Relaxed structures from a DFT study of Li on In's site in In2O3 (Ia-3)

They can include metastable forms and reference structures, such as a clean host or a free molecule. Learned potentials proposed many of the starting structures, and made any amorphous part.

A periodic cell (In63LiO96), relaxed in HSE06:
160
Lattice="-10.1395 0 10.1395 -10.1395 0 -10.1395 0 -10.1395 -10.1395" pbc="T T T"
In -10.462 -10.035 -17.724
O -8.915 -9.013 -16.76
O -11.694 -8.924 -16.283
In -10.138 -7.584 -15.545
In -7.605 -9.786 -15.208
O -13.649 -8.946 -14.099
O -9.029 -8.566 -14.013
O -11.263 -6.644 -14.012
O -6.295 -9.013 -13.657
In -4.748 -10.035 -12.692
In -12.677 -7.625 -12.674
In -7.604 -7.597 -12.667
In -10.464 -5.116 -12.7
O -11.328 -9.058 -11.713
O -8.938 -6.201 -11.7
O -3.969 -8.636 -11.365
O -11.216 -3.607 -11.359
O -8.562 -8.964 -11.264
O -14.092 -8.588 -11.328
O -6.17 -6.648 -11.327
O -11.706 -6.306 -11.251
In -10.132 -7.628 -10.482
In -12.675 -9.809 -10.139
Li -2.534 -9.601 -10.14
In -7.584 -5.43 -10.131
In -12.675 -4.772 -10.139
In -10.146 -2.586 -9.869
In -5.026 -7.651 -9.801
In -15.217 -7.629 -9.795
O -16.788 -8.964 -9.013
O -6.665 -8.95 -9.025
O -13.643 -6.306 -9.026
O -3.502 -6.228 -9.028
O -8.578 -3.882 -9.03
O -11.257 -8.588 -8.949
O -1.101 -8.636 -8.912
O -9.032 -6.636 -8.949
O -14.134 -3.607 -8.918
O -14.021 -9.059 -8.564
O -16.411 -6.201 -8.577
O -6.262 -6.191 -8.572
O -11.341 -3.92 -8.587
O -9.108 -1.137 -8.62
O -3.932 -8.947 -8.496
In -5.403 -10.109 -7.605
In -17.746 -7.597 -7.61
In -12.673 -7.625 -7.603
In -7.603 -7.601 -7.607
In -2.542 -7.624 -7.639
In -14.886 -5.116 -7.578
In -9.805 -5.072 -7.615
In -4.733 -5.069 -7.603
In -12.745 -2.562 -7.643
In -7.634 -2.539 -7.607
O -11.341 -6.181 -6.655
O -14.019 -1.136 -6.65
O -8.951 -9.018 -6.642
O -1.2 -6.186 -6.64
O -16.412 -3.965 -6.628
O -6.273 -3.942 -6.624
O -11.272 -1.538 -6.43
O -16.32 -8.566 -6.264
O -14.087 -6.645 -6.265
O -3.955 -6.614 -6.251
O -9.043 -3.491 -6.274
O -11.701 -8.946 -6.178
O -6.207 -8.56 -6.246
O -18.714 -6.261 -6.186
O -8.579 -6.248 -6.192
O -13.652 -3.886 -6.175
O -3.515 -3.854 -6.163
O -6.655 -1.197 -6.187
In -10.137 -7.594 -5.412
In -15.216 -2.539 -5.413
In -5.064 -2.523 -5.375
In -7.605 -9.789 -5.069
In -12.668 -5.417 -5.062
In -2.542 -5.417 -5.076
In -17.744 -4.726 -5.069
In -7.605 -4.724 -5.069
In -12.691 -0.335 -5.105
In -10.146 -2.524 -4.763
In -15.211 -7.584 -4.733
In -5.073 -7.594 -4.726
O -13.655 -8.924 -3.994
O -16.775 -6.261 -3.952
O -11.695 -3.854 -3.974
O -1.558 -3.886 -3.962
O -8.555 -1.197 -3.951
O -9.003 -8.56 -3.892
O -11.255 -6.614 -3.887
O -6.631 -6.247 -3.946
O -16.318 -3.505 -3.87
O -6.167 -3.491 -3.864
O -14.087 -1.56 -3.889
O -3.938 -1.538 -3.708
O -11.317 -1.11 -3.581
O -6.259 -9.018 -3.496
O -14.01 -6.186 -3.497
O -3.869 -6.181 -3.482
O -19.077 -3.965 -3.509
O -8.937 -3.942 -3.513
In -12.671 -2.529 -2.552
In -9.807 -10.109 -2.533
In -12.668 -7.624 -2.499
In -7.607 -7.601 -2.531
In -15.544 -5.076 -2.524
In -10.477 -5.069 -2.535
In -5.405 -5.072 -2.523
In -2.465 -2.562 -2.494
In -17.74 -2.535 -2.545
In -7.576 -2.539 -2.531
In -14.869 -0.001 -2.54
In -9.784 -0.006 -2.549
O -11.278 -8.948 -1.641
O -8.948 -6.191 -1.566
O -14.012 -3.94 -1.566
O -3.869 -3.92 -1.551
O -16.399 -1.122 -1.563
O -6.102 -1.137 -1.518
O -6.178 -6.636 -1.188
O -11.241 -3.468 -1.208
O -19.163 -1.579 -1.214
O -8.964 -1.567 -1.195
O -8.545 -8.95 -1.113
O -11.708 -6.228 -1.11
O -16.777 -3.881 -1.113
O -6.632 -3.882 -1.108
O -13.639 -1.198 -1.127
O -3.026 -1.427 -0.547
In -10.184 -7.651 -0.337
In -5.064 -2.586 -0.269
In -15.219 -2.532 -0.343
In -7.626 -5.43 -0.007
In -12.675 -4.704 0.001
In -17.768 -0.349 -0.011
In -7.582 -0.349 0.012
In -10.131 -2.532 0.345
O -2.045 -1.427 0.549
O -8.573 -3.881 1.115
O -11.71 -1.198 1.128
O -9.04 -6.648 1.189
O -14.108 -3.468 1.21
O -16.386 -1.567 1.197
O -6.186 -1.579 1.216
O -11.337 -3.94 1.568
O -8.95 -1.122 1.564
In -9.806 -5.076 2.525
In -7.61 -2.535 2.546
In -10.481 -0.001 2.542
In -12.679 -2.529 2.554
In -15.565 -0.006 2.551
O -14.032 -1.11 3.583
O -9.031 -3.505 3.872
O -11.263 -1.56 3.89
O -6.63 -1.189 3.957
In -12.658 -0.335 5.106
In -10.133 -2.539 5.414
O -8.58 -1.189 6.184
O -11.33 -1.136 6.652

A periodic cell (In63LiO96, charge -2), relaxed in HSE06:
160
Lattice="-10.1395 0 10.1395 -10.1395 0 -10.1395 0 -10.1395 -10.1395" pbc="T T T"
O -8.92 -9.008 -16.757
O -11.773 -8.863 -16.237
In -10.154 -7.665 -15.592
In -7.638 -9.788 -15.243
O -13.662 -8.959 -14.068
O -9.037 -8.569 -13.986
O -11.243 -6.631 -14.013
O -6.271 -9.027 -13.65
In -4.727 -10.134 -12.673
In -12.667 -7.61 -12.687
In -7.609 -7.609 -12.678
In -10.488 -5.07 -12.674
O -11.333 -9.021 -11.695
O -8.944 -6.185 -11.704
O -14.094 -8.568 -11.326
O -3.951 -8.572 -11.335
O -6.187 -6.64 -11.331
O -11.243 -3.508 -11.336
O -8.575 -8.947 -11.244
O -11.71 -6.267 -11.25
In -10.143 -7.602 -10.485
In -12.679 -9.789 -10.14
In -2.493 -9.805 -10.098
In -7.607 -5.413 -10.137
In -12.659 -4.71 -10.127
In -15.212 -7.603 -9.787
In -5.057 -7.609 -9.791
In -10.155 -2.474 -9.756
O -11.774 -1.276 -9.113
O -16.764 -8.943 -9.032
O -6.651 -8.947 -9.023
O -1.178 -8.509 -9.008
O -13.64 -6.264 -9.025
O -3.511 -6.259 -9.018
O -8.573 -3.894 -9.026
O -11.254 -8.572 -8.941
O -9.027 -6.65 -8.944
O -14.1 -3.505 -8.944
O -14.005 -9.023 -8.568
O -3.909 -9.025 -8.573
O -16.403 -6.189 -8.564
O -6.268 -6.191 -8.573
O -11.333 -3.981 -8.566
O -8.921 -1.131 -8.591
In -2.497 -7.656 -7.601
In -17.773 -7.635 -7.597
In -12.675 -7.599 -7.603
In -7.606 -7.607 -7.607
In -14.861 -5.059 -7.608
In -9.791 -5.065 -7.61
In -4.722 -5.08 -7.601
In -12.637 -2.483 -7.608
In -7.634 -2.504 -7.612
Li -10.314 -0.002 -7.604
O -8.952 -9.026 -6.637
O -11.328 -6.191 -6.635
O -1.193 -6.158 -6.643
O -16.407 -3.948 -6.636
O -6.264 -3.95 -6.646
O -14.048 -1.114 -6.636
O -16.286 -8.575 -6.273
O -6.194 -8.57 -6.259
O -14.087 -6.633 -6.262
O -3.961 -6.634 -6.265
O -9.014 -3.52 -6.258
O -11.709 -8.949 -6.184
O -8.57 -6.271 -6.184
O -18.712 -6.245 -6.183
O -13.65 -3.88 -6.191
O -3.5 -3.875 -6.184
O -11.317 -1.629 -6.202
O -6.625 -1.196 -6.177
In -10.141 -7.604 -5.415
In -15.196 -2.53 -5.418
In -5.073 -2.536 -5.422
In -7.606 -9.792 -5.069
In -12.677 -5.405 -5.073
In -2.52 -5.429 -5.082
In -17.746 -4.725 -5.073
In -7.603 -4.722 -5.077
In -12.632 -0.333 -5.111
In -15.21 -7.609 -4.729
In -5.058 -7.611 -4.726
In -10.157 -2.525 -4.743
O -13.645 -8.947 -3.961
O -16.774 -6.262 -3.952
O -6.636 -6.264 -3.953
O -1.571 -3.872 -3.959
O -8.57 -1.198 -3.954
O -9.022 -8.57 -3.881
O -11.259 -6.64 -3.885
O -11.714 -3.891 -3.932
O -16.327 -3.5 -3.878
O -6.183 -3.507 -3.876
O -14.09 -1.567 -3.874
O -3.955 -1.571 -3.883
O -6.272 -9.024 -3.501
O -14.02 -6.188 -3.504
O -3.873 -6.184 -3.503
O -19.084 -3.954 -3.505
O -8.95 -3.953 -3.505
O -11.331 -1.113 -3.463
In -12.675 -7.611 -2.532
In -7.608 -7.605 -2.528
In -15.555 -5.07 -2.535
In -10.487 -5.069 -2.535
In -5.41 -5.07 -2.535
In -17.748 -2.53 -2.531
In -12.675 -2.528 -2.538
In -7.608 -2.534 -2.541
In -2.527 -2.529 -2.522
In -14.866 -0.005 -2.536
In -9.793 0 -2.536
O -11.331 -9.026 -1.607
O -8.95 -6.185 -1.564
O -14.019 -3.951 -1.566
O -3.872 -3.955 -1.566
O -16.41 -1.112 -1.559
O -6.272 -1.115 -1.569
O -6.183 -6.632 -1.193
O -11.259 -3.498 -1.186
O -19.176 -1.569 -1.222
O -9.022 -1.569 -1.188
O -8.57 -8.941 -1.115
O -11.714 -6.247 -1.139
O -16.774 -3.877 -1.118
O -6.635 -3.875 -1.116
O -13.645 -1.192 -1.108
O -3.522 -1.179 -1.141
In -10.157 -7.614 -0.327
In -15.21 -2.53 -0.341
In -5.058 -2.528 -0.343
In -7.603 -5.416 0.007
In -12.677 -4.734 0.003
In -17.778 -0.352 0.034
In -7.606 -0.347 -0.001
In -10.142 -2.535 0.345
O -8.57 -3.868 1.115
O -11.709 -1.19 1.114
O -9.014 -6.62 1.189
O -14.087 -3.506 1.193
O -16.287 -1.564 1.203
O -6.195 -1.569 1.189
O -11.328 -3.948 1.565
O -8.952 -1.113 1.568
In -9.791 -5.074 2.54
In -12.675 -2.54 2.534
In -7.606 -2.532 2.537
In -15.55 0 2.535
In -10.489 0 2.535
In -5.42 0 2.535
O -14.005 -1.116 3.499
O -9.027 -3.489 3.874
O -11.253 -1.568 3.871
O -6.651 -1.192 3.953
In -12.679 -0.35 5.07
In -10.143 -2.537 5.416
O -8.575 -1.193 6.175
O -11.333 -1.118 6.625
In -9.793 0 7.606

A periodic cell (In63LiO96), relaxed in DD-r2SCAN (23.2% exact exchange):
160
Lattice="-10.079 0 10.079 -10.079 0 -10.079 0 -10.079 -10.079" pbc="T T T"
In -10.405 -9.977 -17.623
O -8.862 -8.963 -16.663
O -11.626 -8.868 -16.186
In -10.078 -7.538 -15.453
In -7.56 -9.726 -15.118
O -13.568 -8.887 -14.018
O -8.978 -8.513 -13.928
O -11.193 -6.604 -13.928
O -6.258 -8.963 -13.574
In -14.782 -10.077 -12.604
In -4.716 -9.976 -12.615
In -12.601 -7.577 -12.599
In -7.558 -7.551 -12.592
In -10.401 -5.083 -12.624
O -11.263 -9.004 -11.643
O -8.883 -6.159 -11.63
O -3.95 -8.577 -11.299
O -14.011 -8.533 -11.263
O -6.132 -6.606 -11.261
O -11.148 -3.58 -11.292
O -8.511 -8.906 -11.195
O -11.637 -6.266 -11.182
In -10.072 -7.58 -10.419
In -12.599 -9.748 -10.078
Li -2.522 -9.537 -10.079
In -7.54 -5.395 -10.071
In -12.599 -4.739 -10.078
In -10.084 -2.567 -9.81
In -15.127 -7.58 -9.738
In -4.995 -7.601 -9.741
O -16.688 -8.906 -8.962
O -6.624 -8.891 -8.974
O -13.562 -6.267 -8.975
O -3.481 -6.188 -8.977
O -8.526 -3.854 -8.98
O -1.09 -8.575 -8.858
O -11.188 -8.533 -8.894
O -8.982 -6.594 -8.893
O -14.05 -3.58 -8.864
O -9.05 -1.127 -8.568
O -13.936 -9.004 -8.514
O -16.316 -6.159 -8.527
O -6.226 -6.148 -8.519
O -11.275 -3.895 -8.535
O -3.904 -8.896 -8.446
In -10.417 -10.077 -7.553
In -5.371 -10.048 -7.56
In -17.641 -7.551 -7.566
In -12.598 -7.577 -7.558
In -7.557 -7.553 -7.561
In -2.526 -7.574 -7.594
In -9.747 -5.038 -7.57
In -4.705 -5.035 -7.557
In -12.669 -2.543 -7.597
In -7.588 -2.52 -7.561
In -14.798 -5.083 -7.533
O -8.895 -8.964 -6.603
O -11.276 -6.138 -6.616
O -1.194 -6.144 -6.602
O -16.316 -3.942 -6.59
O -6.237 -3.917 -6.585
O -13.934 -1.125 -6.611
O -11.202 -1.529 -6.391
O -16.221 -8.513 -6.229
O -6.166 -8.507 -6.211
O -14.005 -6.604 -6.229
O -3.933 -6.572 -6.217
O -8.528 -6.21 -6.152
O -8.991 -3.468 -6.239
O -11.63 -8.887 -6.139
O -18.602 -6.224 -6.147
O -13.571 -3.859 -6.137
O -3.493 -3.826 -6.123
O -6.615 -1.19 -6.146
In -10.077 -7.546 -5.378
In -15.127 -2.522 -5.38
In -5.033 -2.504 -5.341
In -12.618 -0.329 -5.074
In -7.56 -9.729 -5.039
In -12.593 -5.382 -5.032
In -2.526 -5.382 -5.046
In -17.639 -4.698 -5.039
In -7.56 -4.693 -5.039
In -15.121 -7.538 -4.704
In -5.042 -7.546 -4.699
In -10.086 -2.504 -4.737
O -13.573 -8.868 -3.972
O -11.627 -3.826 -3.955
O -8.954 -8.507 -3.867
O -11.186 -6.572 -3.861
O -16.676 -6.224 -3.931
O -6.592 -6.21 -3.926
O -1.549 -3.859 -3.941
O -14.008 -1.548 -3.863
O -8.505 -1.19 -3.931
O -16.219 -3.483 -3.845
O -6.128 -3.468 -3.839
O -3.917 -1.529 -3.686
O -11.254 -1.097 -3.559
O -6.224 -8.964 -3.475
O -13.925 -6.144 -3.476
O -3.844 -6.138 -3.462
O -18.962 -3.942 -3.487
O -8.883 -3.917 -3.493
In -9.749 -10.048 -2.518
In -12.594 -7.574 -2.484
In -7.562 -7.553 -2.517
In -15.451 -5.043 -2.508
In -10.414 -5.034 -2.52
In -5.372 -5.038 -2.508
In -17.634 -2.518 -2.53
In -12.596 -2.51 -2.537
In -7.532 -2.52 -2.516
In -2.45 -2.543 -2.48
In -9.728 -0.004 -2.534
O -11.215 -8.896 -1.632
O -8.893 -6.148 -1.559
O -13.927 -3.915 -1.557
O -16.305 -1.109 -1.554
O -3.844 -3.894 -1.543
O -6.07 -1.127 -1.509
O -6.138 -6.594 -1.184
O -11.173 -3.443 -1.204
O -19.052 -1.567 -1.21
O -8.914 -1.555 -1.191
O -8.495 -8.891 -1.104
O -11.639 -6.188 -1.102
O -16.677 -3.853 -1.104
O -6.594 -3.853 -1.098
O -13.558 -1.189 -1.117
O -3.011 -1.413 -0.546
In -10.124 -7.601 -0.337
In -5.035 -2.566 -0.267
In -15.128 -2.513 -0.34
In -7.58 -5.394 -0.007
In -12.599 -4.672 0.001
In -17.663 -0.344 -0.01
In -7.536 -0.343 0.011
In -10.07 -2.513 0.342
O -2.027 -1.413 0.551
O -8.521 -3.853 1.105
O -11.64 -1.189 1.118
O -8.988 -6.605 1.183
O -14.026 -3.443 1.205
O -16.285 -1.555 1.192
O -6.146 -1.567 1.211
O -11.272 -3.915 1.558
O -8.893 -1.109 1.555
In -9.748 -5.043 2.509
In -12.603 -2.51 2.539
In -7.565 -2.518 2.531
In -15.471 -0.004 2.535
O -13.945 -1.097 3.56
O -8.98 -3.483 3.846
O -11.191 -1.548 3.865
O -6.592 -1.182 3.936
In -12.581 -0.329 5.075
In -10.072 -2.522 5.381
O -8.528 -1.182 6.144
O -11.264 -1.125 6.612

A periodic cell (In63LiO96, charge -2), relaxed in DD-r2SCAN (23.2% exact exchange):
160
Lattice="-10.079 0 10.079 -10.079 0 -10.079 0 -10.079 -10.079" pbc="T T T"
O -8.867 -8.958 -16.658
O -11.708 -8.806 -16.134
In -10.093 -7.618 -15.5
In -7.593 -9.73 -15.151
O -13.579 -8.906 -13.986
O -8.985 -8.517 -13.902
O -11.171 -6.592 -13.928
O -6.235 -8.976 -13.57
In -4.699 -10.073 -12.598
In -12.589 -7.567 -12.612
In -7.563 -7.563 -12.603
In -10.424 -5.039 -12.598
O -11.266 -8.971 -11.625
O -8.888 -6.145 -11.634
O -14.011 -8.517 -11.261
O -3.93 -8.519 -11.27
O -6.147 -6.6 -11.266
O -11.171 -3.487 -11.268
O -8.523 -8.89 -11.175
O -11.641 -6.233 -11.181
In -10.081 -7.556 -10.421
In -12.602 -9.732 -10.079
In -7.561 -5.38 -10.075
In -12.583 -4.683 -10.066
In -2.478 -9.746 -10.038
In -15.12 -7.558 -9.73
In -5.027 -7.563 -9.734
In -10.093 -2.461 -9.697
O -11.708 -1.273 -9.064
O -16.663 -8.889 -8.982
O -6.612 -8.891 -8.972
O -1.168 -8.458 -8.95
O -13.557 -6.229 -8.974
O -3.489 -6.224 -8.967
O -8.521 -3.867 -8.973
O -11.183 -8.52 -8.885
O -8.976 -6.61 -8.887
O -14.019 -3.484 -8.888
O -13.918 -8.973 -8.516
O -3.884 -8.974 -8.523
O -16.307 -6.15 -8.512
O -6.232 -6.15 -8.521
O -11.268 -3.961 -8.514
O -8.867 -1.121 -8.538
In -17.668 -7.591 -7.554
In -12.598 -7.554 -7.558
In -7.56 -7.561 -7.56
In -2.484 -7.609 -7.556
In -14.773 -5.03 -7.562
In -9.733 -5.035 -7.563
In -4.694 -5.049 -7.555
In -12.563 -2.47 -7.562
In -7.589 -2.488 -7.563
Li -10.26 -0.001 -7.558
O -8.895 -8.975 -6.597
O -11.261 -6.152 -6.594
O -1.188 -6.118 -6.604
O -16.311 -3.928 -6.597
O -6.228 -3.928 -6.606
O -13.963 -1.105 -6.595
O -16.188 -8.523 -6.239
O -6.154 -8.519 -6.223
O -14.005 -6.594 -6.227
O -3.94 -6.594 -6.229
O -13.568 -3.855 -6.151
O -8.962 -3.499 -6.22
O -11.247 -1.62 -6.168
O -11.638 -8.894 -6.144
O -18.6 -6.212 -6.145
O -8.517 -6.236 -6.143
O -3.478 -3.85 -6.143
O -6.583 -1.19 -6.136
In -10.08 -7.559 -5.381
In -15.106 -2.515 -5.384
In -5.041 -2.521 -5.388
In -2.504 -5.396 -5.051
In -12.557 -0.333 -5.079
In -7.56 -9.735 -5.038
In -12.6 -5.372 -5.042
In -17.64 -4.699 -5.042
In -7.555 -4.695 -5.045
In -15.119 -7.563 -4.702
In -5.026 -7.567 -4.698
In -10.094 -2.509 -4.714
O -13.563 -8.891 -3.941
O -8.97 -8.519 -3.855
O -11.188 -6.601 -3.858
O -16.673 -6.227 -3.931
O -6.594 -6.229 -3.933
O -11.642 -3.866 -3.911
O -1.562 -3.846 -3.937
O -16.227 -3.479 -3.852
O -6.141 -3.486 -3.85
O -3.933 -1.562 -3.857
O -8.518 -1.193 -3.932
O -14.009 -1.56 -3.848
O -6.236 -8.974 -3.479
O -13.933 -6.148 -3.483
O -3.845 -6.145 -3.482
O -18.967 -3.934 -3.484
O -8.892 -3.933 -3.483
O -11.266 -1.104 -3.442
In -12.598 -7.565 -2.517
In -7.561 -7.559 -2.513
In -15.46 -5.039 -2.519
In -10.422 -5.039 -2.519
In -5.374 -5.039 -2.519
In -17.642 -2.515 -2.515
In -12.598 -2.514 -2.522
In -7.561 -2.52 -2.525
In -2.51 -2.512 -2.505
In -14.778 -0.006 -2.52
In -9.734 0 -2.521
O -11.265 -8.975 -1.597
O -8.892 -6.146 -1.556
O -13.933 -3.931 -1.555
O -3.845 -3.934 -1.556
O -6.236 -1.105 -1.56
O -16.314 -1.103 -1.548
O -6.141 -6.593 -1.189
O -11.188 -3.478 -1.181
O -19.063 -1.561 -1.216
O -8.97 -1.56 -1.183
O -8.517 -8.886 -1.107
O -11.642 -6.213 -1.128
O -16.673 -3.852 -1.108
O -6.593 -3.849 -1.106
O -13.563 -1.188 -1.098
O -3.5 -1.172 -1.132
In -10.094 -7.569 -0.324
In -15.119 -2.516 -0.337
In -5.026 -2.512 -0.34
In -7.555 -5.383 0.007
In -12.6 -4.707 0.004
In -17.672 -0.349 0.034
In -7.56 -0.344 0
In -10.08 -2.52 0.343
O -8.518 -3.843 1.105
O -11.638 -1.185 1.105
O -8.962 -6.58 1.182
O -14.005 -3.485 1.189
O -16.188 -1.556 1.2
O -6.154 -1.559 1.184
O -11.261 -3.927 1.556
O -8.895 -1.103 1.559
In -9.733 -5.044 2.524
In -12.598 -2.525 2.519
In -7.56 -2.518 2.522
In -15.456 0 2.52
In -10.425 0 2.52
In -5.387 0 2.52
O -13.918 -1.106 3.478
O -8.975 -3.469 3.849
O -11.182 -1.559 3.846
O -6.612 -1.188 3.933
In -12.602 -0.347 5.04
In -10.081 -2.523 5.383
O -8.523 -1.188 6.136
O -11.266 -1.108 6.586
In -9.734 0 7.561

A periodic cell (In63LiO96), relaxed in r2SCAN:
160
Lattice="-10.1569 0 10.1569 -10.1569 0 -10.1569 0 -10.1569 -10.1569" pbc="T T T"
In -10.487 -10.053 -17.759
O -8.932 -9.029 -16.792
O -11.718 -8.937 -16.313
In -10.155 -7.596 -15.574
In -7.618 -9.8 -15.235
O -13.672 -8.958 -14.125
O -9.046 -8.577 -14.037
O -11.282 -6.657 -14.038
O -6.304 -9.029 -13.677
In -14.895 -10.155 -12.701
In -4.75 -10.053 -12.711
In -12.699 -7.636 -12.697
In -7.616 -7.608 -12.689
In -10.483 -5.123 -12.723
O -11.349 -9.072 -11.734
O -8.953 -6.207 -11.721
O -3.974 -8.644 -11.381
O -11.236 -3.608 -11.379
O -8.575 -8.976 -11.283
O -14.118 -8.597 -11.349
O -6.18 -6.657 -11.347
O -11.728 -6.315 -11.271
In -10.15 -7.639 -10.501
In -12.697 -9.822 -10.156
Li -2.539 -9.616 -10.157
In -12.697 -4.777 -10.156
In -7.598 -5.436 -10.149
In -10.165 -2.585 -9.885
In -5.035 -7.661 -9.818
In -15.244 -7.639 -9.812
O -16.819 -8.976 -9.03
O -6.676 -8.96 -9.042
O -11.275 -8.597 -8.963
O -9.049 -6.646 -8.964
O -13.666 -6.315 -9.042
O -3.507 -6.237 -9.045
O -8.592 -3.884 -9.048
O -1.105 -8.644 -8.932
O -14.158 -3.608 -8.934
O -14.045 -9.072 -8.578
O -16.44 -6.207 -8.592
O -6.273 -6.198 -8.585
O -11.362 -3.925 -8.599
O -9.12 -1.135 -8.632
O -3.93 -8.971 -8.52
In -2.547 -7.634 -7.653
In -12.765 -2.562 -7.658
In -10.499 -10.155 -7.611
In -5.412 -10.124 -7.619
In -17.777 -7.609 -7.624
In -12.695 -7.636 -7.615
In -7.616 -7.611 -7.619
In -14.91 -5.123 -7.59
In -9.822 -5.078 -7.628
In -4.742 -5.074 -7.617
In -7.648 -2.539 -7.62
O -8.965 -9.031 -6.655
O -11.361 -6.188 -6.667
O -1.203 -6.194 -6.654
O -14.044 -1.134 -6.664
O -16.441 -3.97 -6.643
O -6.284 -3.946 -6.638
O -11.29 -1.542 -6.436
O -16.348 -8.577 -6.276
O -6.215 -8.571 -6.259
O -14.111 -6.657 -6.275
O -3.962 -6.626 -6.265
O -9.059 -3.495 -6.285
O -11.722 -8.958 -6.187
O -18.745 -6.269 -6.196
O -8.592 -6.257 -6.201
O -13.673 -3.89 -6.186
O -3.519 -3.858 -6.173
O -6.668 -1.197 -6.196
In -10.155 -7.604 -5.421
In -15.243 -2.542 -5.423
In -5.073 -2.524 -5.384
In -7.618 -9.803 -5.078
In -12.691 -5.424 -5.07
In -2.546 -5.424 -5.086
In -17.775 -4.732 -5.078
In -7.618 -4.729 -5.078
In -12.714 -0.333 -5.114
In -10.163 -2.524 -4.771
In -15.238 -7.596 -4.739
In -5.081 -7.604 -4.735
O -13.675 -8.937 -4
O -16.806 -6.269 -3.96
O -6.644 -6.257 -3.955
O -11.717 -3.858 -3.983
O -1.563 -3.89 -3.97
O -8.569 -1.197 -3.96
O -9.022 -8.571 -3.897
O -11.274 -6.626 -3.89
O -16.345 -3.507 -3.876
O -6.177 -3.495 -3.87
O -14.114 -1.561 -3.895
O -3.947 -1.542 -3.72
O -11.339 -1.107 -3.584
O -6.271 -9.031 -3.501
O -14.034 -6.194 -3.501
O -3.875 -6.188 -3.488
O -19.11 -3.97 -3.513
O -8.953 -3.946 -3.518
In -12.693 -2.529 -2.557
In -9.801 -0.004 -2.553
In -9.825 -10.124 -2.537
In -12.69 -7.634 -2.502
In -7.62 -7.611 -2.536
In -15.571 -5.081 -2.528
In -10.495 -5.074 -2.539
In -5.414 -5.077 -2.527
In -2.471 -2.562 -2.498
In -17.77 -2.536 -2.549
In -7.589 -2.539 -2.536
O -11.307 -8.971 -1.635
O -8.963 -6.198 -1.571
O -14.036 -3.944 -1.571
O -3.875 -3.925 -1.557
O -16.43 -1.118 -1.567
O -6.116 -1.135 -1.524
O -6.187 -6.646 -1.192
O -11.261 -3.47 -1.211
O -19.199 -1.579 -1.218
O -8.981 -1.568 -1.198
O -8.561 -8.96 -1.114
O -11.729 -6.237 -1.11
O -16.808 -3.883 -1.115
O -6.645 -3.884 -1.108
O -13.662 -1.197 -1.127
O -3.044 -1.414 -0.559
In -10.201 -7.66 -0.338
In -5.072 -2.585 -0.271
In -15.245 -2.533 -0.344
In -7.638 -5.436 -0.007
In -12.697 -4.708 0.001
In -17.8 -0.346 -0.01
In -7.594 -0.346 0.011
In -10.148 -2.533 0.345
O -2.036 -1.414 0.56
O -8.586 -3.883 1.116
O -11.732 -1.197 1.129
O -9.056 -6.657 1.191
O -14.133 -3.47 1.212
O -16.412 -1.568 1.199
O -6.195 -1.579 1.219
O -11.358 -3.944 1.572
O -8.963 -1.118 1.568
In -9.823 -5.081 2.529
In -12.701 -2.529 2.558
In -7.623 -2.536 2.55
In -15.592 -0.004 2.555
O -14.054 -1.107 3.585
O -9.048 -3.507 3.877
O -11.28 -1.561 3.896
O -6.643 -1.189 3.964
In -12.679 -0.333 5.115
In -10.151 -2.542 5.424
O -8.594 -1.189 6.194
O -11.35 -1.134 6.665
